Relaxed structures: Pnma LaYO3(110) on 6H SiC(0001)A

1 cell of LaYO3(110) on 8 of SiC(0001)A, with [001] along [11-20]; the film is strained by +4.8% and +2.0% in the plane and −2.4% along its normal. The learned potential PET-MAD placed the film on the substrate, for up to three pairs of terminations. DFT then relaxed up to 6 Å on each side of the interface, with the rest of the substrate held and the rest of the film rigid, and the same atoms of each slab alone.

The interface (72 C, 16 La, 48 O, 72 Si and 16 Y atoms), relaxed in r2SCAN+rVV10:
224
Lattice="6.1485 0 0 0 10.6495 0 0 0 56" pbc="T T F"
Si 3.073 5.322 6.931
Si 6.148 10.647 6.931
C 6.147 1.665 7.853
C 1.631 4.492 7.856
C 4.514 4.489 7.855
C 3.072 6.99 7.853
C 1.44 9.814 7.855
C 4.705 9.816 7.856
C 3.07 1.772 7.993
C 6.145 7.097 7.993
Si 6.147 3.549 8.202
Si 3.073 8.873 8.202
Si 4.524 0.938 8.549
Si 1.449 6.262 8.549
Si 1.619 0.934 8.55
Si 3.071 3.45 8.55
Si 4.694 6.259 8.55
Si 6.146 8.775 8.55
C 0 3.549 10.255
C 3.074 8.874 10.255
C 1.526 0.88 10.427
C 4.622 0.88 10.427
C 3.074 3.559 10.429
C 1.548 6.205 10.427
C 4.601 6.205 10.427
C 0 8.884 10.429
Si 1.525 2.667 10.996
Si 4.624 2.668 10.996
Si 0 5.311 10.996
Si 3.074 5.323 11.031
Si 1.549 7.992 10.996
Si 4.599 7.992 10.996
Si 0 10.648 11.031
Si 3.074 10.635 10.996
C 0 0 12.898
C 3.074 0 12.898
C 1.537 2.662 12.898
C 4.611 2.662 12.898
C 0 5.325 12.898
C 3.074 5.325 12.898
C 1.537 7.987 12.898
C 4.611 7.987 12.898
Si 1.537 0.887 13.522
Si 4.611 0.887 13.522
Si 0 3.55 13.522
Si 3.074 3.55 13.522
Si 1.537 6.212 13.522
Si 4.611 6.212 13.522
Si 0 8.875 13.522
Si 3.074 8.875 13.522
C 1.537 0.887 15.408
C 4.611 0.887 15.408
C 0 3.55 15.408
C 3.074 3.55 15.408
C 1.537 6.212 15.408
C 4.611 6.212 15.408
C 0 8.875 15.408
C 3.074 8.875 15.408
Si 0 1.775 16.034
Si 3.074 1.775 16.034
Si 1.537 4.437 16.034
Si 4.611 4.437 16.034
Si 0 7.1 16.034
Si 3.074 7.1 16.034
Si 1.537 9.762 16.034
Si 4.611 9.762 16.034
C 0 1.775 17.919
C 3.074 1.775 17.919
C 1.537 4.437 17.919
C 4.611 4.437 17.919
C 0 7.1 17.919
C 3.074 7.1 17.919
C 1.537 9.762 17.919
C 4.611 9.762 17.919
Si 0 0 18.55
Si 3.074 0 18.55
Si 1.537 2.662 18.55
Si 4.611 2.662 18.55
Si 0 5.325 18.55
Si 3.074 5.325 18.55
Si 1.537 7.987 18.55
Si 4.611 7.987 18.55
C 0 0 20.441
C 3.074 0 20.441
C 1.537 2.662 20.441
C 4.611 2.662 20.441
C 0 5.325 20.441
C 3.074 5.325 20.441
C 1.537 7.987 20.441
C 4.611 7.987 20.441
Si 0 1.775 21.065
Si 3.074 1.775 21.065
Si 1.537 4.437 21.065
Si 4.611 4.437 21.065
Si 0 7.1 21.065
Si 3.074 7.1 21.065
Si 1.537 9.762 21.065
Si 4.611 9.762 21.065
C 0 1.775 22.951
C 3.074 1.775 22.951
C 1.537 4.437 22.951
C 4.611 4.437 22.951
C 0 7.1 22.951
C 3.074 7.1 22.951
C 1.537 9.762 22.951
C 4.611 9.762 22.951
Si 6.14 8.871 23.544
Si 1.545 0.886 23.566
Si 4.626 0.882 23.583
Si 6.146 3.547 23.581
Si 3.075 3.552 23.595
Si 1.535 6.221 23.599
Si 4.606 6.21 23.592
Si 3.075 8.88 23.574
C 1.579 0.881 25.435
C 3.068 8.894 25.448
C 6.108 8.858 25.379
C 4.678 0.875 25.49
C 3.067 3.549 25.518
C 6.144 3.545 25.467
C 1.513 6.242 25.516
C 4.587 6.206 25.484
Si 3.132 0.025 26.101
Si 1.506 2.626 26.068
Si 4.637 2.629 26.134
Si 4.593 7.995 26.067
Si 1.486 8.061 26.07
Si 0.082 10.584 26.067
Si 6.131 5.319 26.152
Si 3.033 5.366 26.166
C 1.378 8.668 27.846
C 0.578 10.184 27.829
C 4.526 7.956 27.94
C 3.145 0.056 27.982
C 1.485 2.601 27.987
C 4.587 2.623 28.04
C 6.028 5.224 27.973
C 3.013 5.323 28.108
Si 3.041 3.529 28.153
Si 4.581 6.183 28.543
Si 6.133 3.506 28.63
Si 3.083 8.927 28.574
Si 1.658 0.866 28.776
Si 5.902 8.899 28.861
La 1.298 6.342 29.848
O 4.824 6.309 30.209
O 2.877 8.532 30.178
O 0.104 3.644 30.294
Y 4.349 4.363 31.291
Y 1.409 9.928 31.276
O 2.366 5.351 31.658
La 4.396 7.95 32.09
O 3.508 2.591 32.204
O 0.616 8.138 32.44
La 1.263 2.921 32.468
O 0.365 0.67 32.577
O 3.127 9.919 32.634
O 5.603 5.059 32.883
Y 4.414 0.947 33.442
Y 1.362 6.256 33.551
O 3.343 7.201 34.053
O 2.082 4.279 34.43
La 1.383 9.822 34.563
O 5.584 2.527 34.675
O 2.616 1.176 34.866
La 4.43 4.608 34.943
O 5.187 10.012 34.994
O 0.156 6.905 35.313
Y 1.332 2.725 35.915
Y 4.405 8.049 35.916
O 2.569 9.288 36.509
O 3.596 6.067 36.821
La 4.322 0.832 36.908
O 0.145 4.314 37.072
O 3.218 2.941 37.167
La 1.244 6.418 37.337
O 0.521 1.184 37.419
O 5.641 8.623 37.73
Y 4.405 4.527 38.326
Y 1.33 9.854 38.327
O 3.168 0.438 38.922
O 2.14 7.873 39.232
La 1.414 2.637 39.319
O 5.592 6.118 39.481
O 2.517 4.747 39.578
La 4.488 8.225 39.745
O 5.216 2.988 39.831
O 0.093 10.426 40.142
Y 4.405 1.007 40.739
Y 1.332 6.332 40.738
O 2.569 2.246 41.332
O 3.596 9.675 41.644
La 4.322 4.439 41.731
O 0.145 7.921 41.895
O 3.218 6.549 41.99
O 0.521 4.791 42.242
La 1.244 10.026 42.159
O 5.641 1.581 42.553
Y 1.33 2.812 43.15
Y 4.405 8.135 43.149
O 3.168 4.046 43.745
O 2.139 0.817 44.056
La 1.38 6.306 44.1
O 5.664 9.688 44.292
O 2.487 8.399 44.353
La 4.492 1.073 44.523
O 5.181 6.575 44.62
O 0.097 3.448 44.962
Y 4.403 4.599 45.466
Y 1.407 9.952 45.688
O 2.528 5.794 46.059
O 3.549 2.645 46.518
O 0.055 0.949 46.618
La 4.488 7.993 46.581
O 3.436 10.183 46.718
O 0.582 8.269 46.974
La 1.087 3.157 47.101
O 5.737 5.254 47.324
Y 4.472 1.203 47.801
Y 1.574 6.476 47.83
O 3.605 7.029 48.493
O 2.193 4.505 48.743
O 5.434 2.801 48.872
La 4.372 4.824 49.115

The strained slab of Pnma LaYO3(110) alone (16 La, 48 O and 16 Y atoms), relaxed in r2SCAN+rVV10:
80
Lattice="6.1485 0 0 0 10.6495 0 0 0 33.6" pbc="T T F"
La 1.314 6.079 7.298
O 2.438 8.089 7.449
O 5.264 6.331 7.557
O 0.563 3.828 7.872
Y 4.689 4.377 8.511
Y 1.471 9.664 8.522
O 2.726 5.598 9.053
La 4.224 7.684 9.255
O 3.707 2.581 9.361
O 0.423 0.661 9.62
O 0.548 8.158 9.736
O 3.182 9.905 9.723
La 1.461 2.858 9.781
O 5.636 5.124 10.273
Y 4.54 0.895 10.635
Y 1.373 6.271 10.879
O 3.221 7.406 11.387
O 2.145 4.298 11.731
La 1.476 9.776 11.812
O 5.643 2.467 11.946
O 2.653 1.189 12.022
La 4.484 4.54 12.227
O 5.272 10.037 12.257
O 0.197 6.918 12.619
Y 1.393 2.724 13.177
Y 4.466 8.049 13.179
O 2.63 9.288 13.772
O 3.657 6.067 14.084
La 4.383 0.831 14.17
O 0.206 4.313 14.334
O 3.279 2.941 14.43
La 1.305 6.418 14.599
O 0.582 1.183 14.682
O 5.702 8.623 14.993
Y 4.466 4.527 15.588
Y 1.391 9.854 15.589
O 3.229 0.437 16.185
O 2.201 7.872 16.494
La 1.475 2.636 16.582
O 5.653 6.117 16.743
O 2.578 4.746 16.841
La 4.549 8.225 17.008
O 5.277 2.987 17.094
O 0.154 10.425 17.405
Y 4.466 1.007 18.002
Y 1.393 6.332 18
O 2.63 2.246 18.595
O 3.657 9.674 18.907
La 4.383 4.439 18.993
O 0.206 7.921 19.157
O 3.279 6.548 19.253
La 1.305 10.025 19.422
O 0.582 4.791 19.505
O 5.702 1.581 19.816
Y 1.391 2.812 20.412
Y 4.466 8.134 20.411
O 3.229 4.045 21.008
O 2.2 0.816 21.318
La 1.441 6.306 21.363
O 2.548 8.398 21.616
O 5.725 9.687 21.555
La 4.553 1.073 21.785
O 5.242 6.575 21.882
O 0.158 3.447 22.224
Y 4.464 4.598 22.728
Y 1.468 9.951 22.95
O 2.589 5.794 23.321
O 3.61 2.644 23.78
La 4.548 7.992 23.844
O 0.115 0.949 23.88
O 3.497 10.182 23.98
O 0.642 8.269 24.237
La 1.148 3.156 24.363
O 5.798 5.254 24.586
Y 4.532 1.203 25.064
Y 1.635 6.475 25.092
O 3.666 7.029 25.756
O 2.254 4.505 26.006
O 5.495 2.8 26.135
La 4.433 4.824 26.378

The interface (72 C, 16 La, 48 O, 72 Si and 16 Y atoms), relaxed in r2SCAN+rVV10:
224
Lattice="6.1485 0 0 0 10.6495 0 0 0 56" pbc="T T F"
Si 3.073 3.55 6.938
Si 6.147 8.874 6.938
C 1.63 2.719 7.858
C 4.513 2.717 7.856
C 3.071 5.217 7.854
C 1.438 8.042 7.856
C 4.704 8.043 7.858
C 6.145 10.542 7.854
C 3.07 0 7.995
C 6.144 5.325 7.995
Si 6.145 1.776 8.205
Si 3.071 7.101 8.205
Si 3.071 1.676 8.554
Si 1.448 4.488 8.553
Si 4.694 4.487 8.554
Si 6.146 7.001 8.554
Si 1.619 9.812 8.554
Si 4.522 9.813 8.553
C -0.001 1.775 10.258
C 3.074 7.099 10.258
C 3.073 1.785 10.433
C 1.544 4.433 10.431
C 4.599 4.431 10.431
C 6.147 7.11 10.433
C 1.525 9.756 10.431
C 4.619 9.757 10.431
Si 1.524 0.893 10.994
Si 4.623 0.894 10.995
Si 3.072 3.55 11.027
Si 6.147 3.536 10.994
Si 1.549 6.219 10.995
Si 4.599 6.218 10.994
Si 3.073 8.861 10.994
Si 6.146 8.874 11.027
C 1.537 0.887 12.891
C 4.611 0.887 12.891
C 0 3.55 12.891
C 3.074 3.55 12.891
C 1.537 6.212 12.891
C 4.611 6.212 12.891
C 0 8.875 12.891
C 3.074 8.875 12.891
Si 0 0 13.522
Si 3.074 0 13.522
Si 1.537 2.662 13.522
Si 4.611 2.662 13.522
Si 0 5.325 13.522
Si 3.074 5.325 13.522
Si 1.537 7.987 13.522
Si 4.611 7.987 13.522
C 0 0 15.412
C 3.074 0 15.412
C 1.537 2.662 15.412
C 4.611 2.662 15.412
C 0 5.325 15.412
C 3.074 5.325 15.412
C 1.537 7.987 15.412
C 4.611 7.987 15.412
Si 1.537 0.887 16.037
Si 4.611 0.887 16.037
Si 0 3.55 16.037
Si 3.074 3.55 16.037
Si 1.537 6.212 16.037
Si 4.611 6.212 16.037
Si 0 8.875 16.037
Si 3.074 8.875 16.037
C 1.537 0.887 17.922
C 4.611 0.887 17.922
C 0 3.55 17.922
C 3.074 3.55 17.922
C 1.537 6.212 17.922
C 4.611 6.212 17.922
C 0 8.875 17.922
C 3.074 8.875 17.922
Si 0 1.775 18.549
Si 3.074 1.775 18.549
Si 1.537 4.437 18.549
Si 4.611 4.437 18.549
Si 0 7.1 18.549
Si 3.074 7.1 18.549
Si 1.537 9.762 18.549
Si 4.611 9.762 18.549
C 0 1.775 20.433
C 3.074 1.775 20.433
C 1.537 4.437 20.433
C 4.611 4.437 20.433
C 0 7.1 20.433
C 3.074 7.1 20.433
C 1.537 9.762 20.433
C 4.611 9.762 20.433
Si 0 0 21.064
Si 3.074 0 21.064
Si 1.537 2.662 21.064
Si 4.611 2.662 21.064
Si 0 5.325 21.064
Si 3.074 5.325 21.064
Si 1.537 7.987 21.064
Si 4.611 7.987 21.064
C 0 0 22.955
C 3.074 0 22.955
C 1.537 2.662 22.955
C 4.611 2.662 22.955
C 0 5.325 22.955
C 3.074 5.325 22.955
C 1.537 7.987 22.955
C 4.611 7.987 22.955
Si 3.088 1.769 23.536
Si 0.008 1.776 23.58
Si 1.534 4.44 23.591
Si 4.603 4.44 23.599
Si 3.074 7.099 23.594
Si 6.141 7.1 23.601
Si 1.536 9.767 23.587
Si 4.611 9.758 23.576
C 3.138 1.747 25.36
C 0.04 1.779 25.468
C 1.519 4.435 25.481
C 4.569 4.424 25.518
C 3.054 7.107 25.49
C 6.121 7.101 25.486
C 1.533 9.794 25.502
C 4.61 9.753 25.462
Si 1.618 0.946 26.081
Si 4.67 0.865 26.078
Si 3.021 3.475 26.076
Si 6.133 3.546 26.102
Si 1.519 6.216 26.149
Si 3.058 8.895 26.082
Si 6.144 8.9 26.126
Si 4.566 6.203 26.156
C 2.079 1.36 27.864
C 2.871 2.891 27.865
C 4.623 0.869 27.956
C 6.041 3.584 27.968
C 1.429 6.287 27.979
C 3.025 8.921 28.001
C 6.112 8.904 28.034
C 4.542 6.215 28.114
Si 4.573 8.009 28.247
Si 4.578 2.63 28.581
Si 6.11 5.36 28.555
Si 1.509 8.014 28.626
Si 3.181 0.016 28.771
Si 1.252 2.639 28.891
La 2.821 5.187 29.856
O 4.387 2.997 30.192
O 0.19 5.235 30.222
O 1.61 7.893 30.292
Y 2.921 1.602 31.289
Y 5.865 7.174 31.31
O 3.876 6.196 31.673
La 5.915 3.579 32.102
O 5.019 8.949 32.214
O 2.134 3.393 32.461
La 2.776 8.607 32.479
O 1.875 0.211 32.584
O 4.641 1.615 32.648
O 0.974 6.48 32.9
Y 5.929 10.586 33.454
Y 2.88 5.28 33.563
O 4.861 4.332 34.063
O 3.6 7.255 34.446
La 2.901 1.713 34.577
O 0.953 9.007 34.685
O 4.132 10.361 34.881
O 0.554 1.525 35.007
La 5.951 6.923 34.96
O 1.666 4.64 35.327
Y 5.921 3.487 35.929
Y 2.848 8.811 35.928
O 4.085 2.248 36.523
O 5.112 5.469 36.835
La 5.838 0.055 36.921
O 1.661 7.223 37.085
O 4.734 8.595 37.181
La 2.76 5.118 37.35
O 2.037 10.353 37.433
O 1.009 2.913 37.744
Y 2.846 1.682 38.34
Y 5.921 7.009 38.339
O 4.684 0.449 38.935
O 3.656 3.663 39.245
La 2.93 8.899 39.333
O 0.96 5.419 39.494
O 4.033 6.789 39.591
La 6.004 3.311 39.758
O 0.583 8.548 39.844
O 1.61 1.11 40.156
Y 2.848 5.204 40.751
Y 5.921 10.529 40.752
O 4.085 9.29 41.346
O 5.112 1.861 41.658
La 5.838 7.097 41.744
O 1.661 3.615 41.908
O 4.734 4.987 42.004
La 2.76 1.51 42.173
O 2.037 6.745 42.256
O 1.009 9.955 42.566
Y 5.921 3.401 43.162
Y 2.846 8.724 43.163
O 4.684 7.491 43.758
O 3.655 0.07 44.069
La 2.896 5.23 44.114
O 1.032 1.849 44.305
O 4.003 3.137 44.367
La 6.008 10.463 44.536
O 0.548 4.961 44.633
O 1.613 8.088 44.975
Y 5.919 6.937 45.479
Y 2.923 1.585 45.701
O 4.044 5.742 46.072
O 5.065 8.891 46.531
La 6.004 3.543 46.595
O 1.571 10.587 46.631
O 4.952 1.353 46.731
O 2.098 3.267 46.988
La 2.603 8.379 47.114
O 1.105 6.282 47.337
Y 3.09 5.06 47.843
Y 5.988 10.333 47.815
O 5.121 4.507 48.507
O 3.709 7.031 48.757
O 0.802 8.736 48.886
La 5.888 6.712 49.129

The interface (72 C, 16 La, 48 O, 72 Si and 16 Y atoms), relaxed in r2SCAN+rVV10:
224
Lattice="6.1485 0 0 0 10.6495 0 0 0 56" pbc="T T F"
Si 1.537 4.437 6.939
Si 4.611 9.761 6.939
C 4.613 0.781 7.863
C 0.095 3.606 7.866
C 2.977 3.601 7.861
C 1.539 6.106 7.863
C 3.169 8.931 7.866
C 6.051 8.926 7.861
C 1.538 0.886 7.987
C 4.612 6.211 7.987
Si 4.611 2.664 8.214
Si 1.537 7.988 8.214
Si 0.088 0.048 8.557
Si 2.987 0.052 8.557
Si 1.537 2.557 8.56
Si 3.163 5.373 8.557
Si 6.061 5.377 8.557
Si 4.611 7.882 8.56
C 4.617 2.662 10.265
C 1.542 7.987 10.265
C 3.083 -0.001 10.434
C 1.539 2.667 10.44
C 0.009 5.324 10.434
C 3.073 5.32 10.437
C 4.613 7.992 10.44
C 6.148 10.645 10.437
Si 1.541 0.885 11.021
Si 4.615 0.898 10.992
Si 3.088 3.541 10.992
Si 6.14 3.546 10.991
Si 1.541 6.223 10.992
Si 4.615 6.21 11.021
Si 0.014 8.866 10.992
Si 3.066 8.871 10.991
C 1.537 0.887 12.891
C 4.611 0.887 12.891
C 0 3.55 12.891
C 3.074 3.55 12.891
C 1.537 6.212 12.891
C 4.611 6.212 12.891
C 0 8.875 12.891
C 3.074 8.875 12.891
Si 0 1.775 13.517
Si 3.074 1.775 13.517
Si 1.537 4.437 13.517
Si 4.611 4.437 13.517
Si 0 7.1 13.517
Si 3.074 7.1 13.517
Si 1.537 9.762 13.517
Si 4.611 9.762 13.517
C 0 1.775 15.402
C 3.074 1.775 15.402
C 1.537 4.437 15.402
C 4.611 4.437 15.402
C 0 7.1 15.402
C 3.074 7.1 15.402
C 1.537 9.762 15.402
C 4.611 9.762 15.402
Si 0 0 16.033
Si 3.074 0 16.033
Si 1.537 2.662 16.033
Si 4.611 2.662 16.033
Si 0 5.325 16.033
Si 3.074 5.325 16.033
Si 1.537 7.987 16.033
Si 4.611 7.987 16.033
C 0 0 17.924
C 3.074 0 17.924
C 1.537 2.662 17.924
C 4.611 2.662 17.924
C 0 5.325 17.924
C 3.074 5.325 17.924
C 1.537 7.987 17.924
C 4.611 7.987 17.924
Si 0 1.775 18.548
Si 3.074 1.775 18.548
Si 1.537 4.437 18.548
Si 4.611 4.437 18.548
Si 0 7.1 18.548
Si 3.074 7.1 18.548
Si 1.537 9.762 18.548
Si 4.611 9.762 18.548
C 0 1.775 20.434
C 3.074 1.775 20.434
C 1.537 4.437 20.434
C 4.611 4.437 20.434
C 0 7.1 20.434
C 3.074 7.1 20.434
C 1.537 9.762 20.434
C 4.611 9.762 20.434
Si 1.537 0.887 21.06
Si 4.611 0.887 21.06
Si 0 3.55 21.06
Si 3.074 3.55 21.06
Si 1.537 6.212 21.06
Si 4.611 6.212 21.06
Si 0 8.875 21.06
Si 3.074 8.875 21.06
C 1.537 0.887 22.945
C 4.611 0.887 22.945
C 0 3.55 22.945
C 3.074 3.55 22.945
C 1.537 6.212 22.945
C 4.611 6.212 22.945
C 0 8.875 22.945
C 3.074 8.875 22.945
Si 1.54 7.99 23.528
Si 3.078 0 23.581
Si 6.147 0.003 23.576
Si 1.54 2.666 23.587
Si 4.608 2.663 23.601
Si 3.073 5.318 23.585
Si 6.145 5.32 23.575
Si 4.612 7.988 23.578
C 1.547 7.99 25.368
C 1.541 2.66 25.485
C 4.603 2.656 25.488
C 3.061 5.329 25.5
C 6.138 5.317 25.462
C 4.621 7.995 25.49
C 0.006 10.639 25.484
C 3.081 10.642 25.487
Si 1.505 6.242 26.041
Si 1.538 0.878 26.085
Si 0.006 3.547 26.145
Si 4.617 6.215 26.089
Si 0.042 8.86 26.068
Si 3.058 8.861 26.074
Si 4.625 0.861 26.154
Si 3.057 3.558 26.162
C 1.467 6.555 27.87
C 0.396 8.678 27.911
C 2.781 8.679 27.941
C 1.557 0.887 27.989
C 6.13 3.538 27.971
C 4.606 6.2 27.96
C 4.663 0.879 28.051
C 3.084 3.572 28.121
Si 3.133 1.771 28.251
Si 0.033 1.803 28.603
Si 4.656 4.419 28.56
Si 3.09 6.993 28.611
Si 6.038 7.121 28.797
Si 1.593 9.84 28.846
La 1.332 4.54 29.92
O 4.87 4.525 30.231
O 2.918 6.704 30.227
O 0.173 1.917 30.277
Y 4.409 2.564 31.302
Y 1.463 8.135 31.298
O 2.433 3.531 31.712
La 4.449 6.148 32.126
O 3.568 0.794 32.231
La 1.325 1.13 32.477
O 0.673 6.34 32.458
O 0.414 9.518 32.602
O 3.182 8.123 32.655
O 5.659 3.265 32.902
Y 4.467 9.8 33.469
Y 1.411 4.455 33.584
O 3.39 5.406 34.081
O 2.126 2.478 34.46
La 1.432 8.027 34.587
O 5.626 0.73 34.705
O 2.662 10.027 34.891
La 4.477 2.809 34.963
O 5.234 8.211 35.02
O 0.197 5.104 35.338
Y 1.376 0.927 35.941
Y 4.449 6.251 35.942
O 2.613 7.49 36.536
O 3.64 4.269 36.847
La 4.366 9.683 36.934
O 0.189 2.515 37.098
O 3.262 1.143 37.194
La 1.288 4.62 37.363
O 0.565 10.035 37.446
O 5.685 6.825 37.756
Y 4.449 2.729 38.352
Y 1.374 8.056 38.353
O 3.212 9.289 38.948
La 1.458 0.839 39.346
O 2.184 6.075 39.258
O 5.636 4.319 39.507
O 2.561 2.949 39.604
La 4.532 6.427 39.771
O 5.26 1.19 39.857
O 0.137 8.628 40.169
Y 1.376 4.534 40.764
Y 4.449 9.858 40.765
O 2.613 0.448 41.358
O 3.64 7.877 41.67
La 4.366 2.641 41.757
O 0.189 6.123 41.921
O 3.262 4.751 42.017
La 1.288 8.227 42.186
O 0.565 2.993 42.268
O 5.685 10.433 42.579
Y 1.374 1.014 43.176
Y 4.449 6.337 43.175
O 3.212 2.247 43.771
La 1.424 4.508 44.126
O 2.183 9.668 44.082
O 5.708 7.889 44.318
O 2.531 6.601 44.379
La 4.536 9.925 44.549
O 5.225 4.777 44.646
O 0.141 1.65 44.988
Y 4.447 2.801 45.492
Y 1.451 8.153 45.714
O 2.572 3.996 46.085
O 3.593 0.847 46.544
La 4.532 6.195 46.607
O 0.099 9.801 46.644
O 3.48 8.384 46.744
O 0.625 6.471 47.001
La 1.131 1.359 47.127
O 5.781 3.456 47.35
Y 4.515 10.055 47.827
Y 1.618 4.678 47.856
O 3.649 5.231 48.52
O 2.237 2.707 48.77
O 5.478 1.002 48.898
La 4.416 3.026 49.141
